Relaxed surfaces of TiSi2 (Fddd)

Miller indices refer to the conventional cell with roughly a = 4.8 Å, b = 8.3 Å, c = 8.6 Å. A slab's termination, or an adsorbate's site, needn't be the most stable one. Unless it was free, the lattice is the bulk crystal's, which may come from another functional.

A (131) slab with H added as an adsorbate (HSi32Ti16), relaxed in RPBE with the first 24 atoms held:
49
Lattice="3.5554 7.572 0 -6.3167 7.572 0 0 0 22.2883" pbc="T T F"
Si 1.213 3.678 6.136
Si -0.168 11.25 6.136
Ti 0.079 1.119 6.193
Si -2.556 6.155 6.165
Si 2.381 6.155 6.165
Ti -1.302 8.691 6.193
Ti -1.232 3.973 6.749
Si -5.019 6.45 6.663
Si -0.083 6.45 6.663
Ti -2.613 11.545 6.749
Si -3.784 9.152 6.755
Si 1.152 9.152 6.755
Si -2.514 7.612 8.372
Si 2.422 7.612 8.372
Si 0.09 2.647 8.483
Ti -3.712 5.15 8.452
Ti 1.224 5.15 8.452
Si -1.29 10.219 8.483
Si -2.398 2.965 8.978
Si -1.239 5.534 9.031
Ti -4.986 8.025 8.968
Ti -0.05 8.025 8.968
Si -3.778 10.537 8.978
Si -2.619 13.105 9.031
Ti -1.127 1.645 10.831
Si 0.044 4.142 10.755
Si -3.724 6.718 10.81
Si 1.214 6.706 10.809
Ti -2.494 9.257 10.791
Si -1.318 11.74 10.781
Si -1.276 7.06 11.326
Ti -3.804 12.083 11.293
Si -2.647 14.579 11.3
Ti -2.395 4.546 11.383
Si -4.981 9.627 11.377
Si -0.033 9.668 11.451
Ti 0.03 5.686 13.026
Si 1.231 8.083 13.03
Si -3.644 8.189 12.964
Si -1.087 3.19 13.156
Si -2.492 10.855 13.151
Ti -1.35 13.387 13.159
Ti 0.173 0.877 13.599
Si 1.374 3.511 13.62
Si 2.472 5.883 13.632
Ti -1.241 8.609 13.611
Si -0.027 11.12 13.64
Si -2.379 6.089 13.68
H -5.095 7.161 14.514

A (131) slab with H added as an adsorbate (HSi32Ti16), relaxed in RPBE with the first 24 atoms held:
49
Lattice="3.5554 7.572 0 -6.3167 7.572 0 0 0 22.2883" pbc="T T F"
Si 1.213 3.678 6.136
Si -0.168 11.25 6.136
Ti 0.079 1.119 6.193
Si -2.556 6.155 6.165
Si 2.381 6.155 6.165
Ti -1.302 8.691 6.193
Ti -1.232 3.973 6.749
Si -5.019 6.45 6.663
Si -0.083 6.45 6.663
Ti -2.613 11.545 6.749
Si -3.784 9.152 6.755
Si 1.152 9.152 6.755
Si -2.514 7.612 8.372
Si 2.422 7.612 8.372
Si 0.09 2.647 8.483
Ti -3.712 5.15 8.452
Ti 1.224 5.15 8.452
Si -1.29 10.219 8.483
Si -2.398 2.965 8.978
Si -1.239 5.534 9.031
Ti -4.986 8.025 8.968
Ti -0.05 8.025 8.968
Si -3.778 10.537 8.978
Si -2.619 13.105 9.031
Ti -1.12 1.643 10.824
Si 0.039 4.157 10.764
Si -3.721 6.726 10.81
Si 1.228 6.704 10.794
Ti -2.519 9.237 10.804
Si -1.324 11.724 10.761
Si -1.244 7.053 11.277
Ti -3.796 12.103 11.329
Si -2.636 14.595 11.33
Ti -2.417 4.565 11.442
Si -0.046 9.619 11.353
Si -4.991 9.655 11.401
Ti 0.052 5.712 13.047
Si 1.242 8.088 13.031
Si -3.717 8.189 13.04
Si -1.056 3.22 13.143
Si -2.529 10.809 13.139
Ti -1.283 13.26 13.067
Si -0.064 10.913 13.493
Ti 0.124 0.991 13.611
Si -2.383 6.197 13.637
Ti -1.243 8.579 13.551
Si 1.373 3.545 13.667
Si 2.569 5.985 13.659
H -3.566 5.698 14.642

A (131) slab with H added as an adsorbate (HSi32Ti16), relaxed in RPBE with the first 24 atoms held:
49
Lattice="3.5554 7.572 0 -6.3167 7.572 0 0 0 22.2883" pbc="T T F"
Si 1.213 3.678 6.136
Si -0.168 11.25 6.136
Ti 0.079 1.119 6.193
Si -2.556 6.155 6.165
Si 2.381 6.155 6.165
Ti -1.302 8.691 6.193
Ti -1.232 3.973 6.749
Si -5.019 6.45 6.663
Si -0.083 6.45 6.663
Ti -2.613 11.545 6.749
Si -3.784 9.152 6.755
Si 1.152 9.152 6.755
Si -2.514 7.612 8.372
Si 2.422 7.612 8.372
Si 0.09 2.647 8.483
Ti -3.712 5.15 8.452
Ti 1.224 5.15 8.452
Si -1.29 10.219 8.483
Si -2.398 2.965 8.978
Si -1.239 5.534 9.031
Ti -4.986 8.025 8.968
Ti -0.05 8.025 8.968
Si -3.778 10.537 8.978
Si -2.619 13.105 9.031
Ti -1.126 1.676 10.84
Si 0.061 4.149 10.754
Si -3.722 6.704 10.806
Si 1.22 6.725 10.812
Ti -2.508 9.211 10.785
Si -1.337 11.721 10.753
Ti -2.405 4.537 11.347
Si -1.269 7.047 11.299
Si -2.65 14.602 11.301
Si -4.967 9.6 11.376
Si -0.058 9.645 11.391
Ti -3.798 12.11 11.448
Ti 0.025 5.742 13.008
Si -3.725 8.143 13.075
Si 1.199 8.18 13.075
Si -2.447 10.721 13.061
Ti -1.332 13.258 13.053
Si -1.104 3.261 13.189
Ti 0.111 0.983 13.563
Si -2.412 6.007 13.645
Si 2.556 6.183 13.583
Ti -1.269 8.545 13.598
Si 0.004 11.092 13.637
Si 1.314 3.474 13.678
H 1.57 3.664 15.164
